Relaxed crystal structures

NaPd5 (P6/mmm), relaxed in r2SCAN:
{"group": "P6/mmm", "cell": {"a": 5.267, "c": 4.399}, "sites": [["Na", "1a", 0, 0, 0], ["Pd", "2c", "1/3", "2/3", 0], ["Pd", "3g", 0.5, 0, 0.5]]}

Pd5Pb (P6/mmm), relaxed in r2SCAN:
{"group": "P6/mmm", "cell": {"a": 5.187, "c": 4.594}, "sites": [["Pb", "1a", 0, 0, 0], ["Pd", "2c", "1/3", "2/3", 0], ["Pd", "3g", 0.5, 0, 0.5]]}
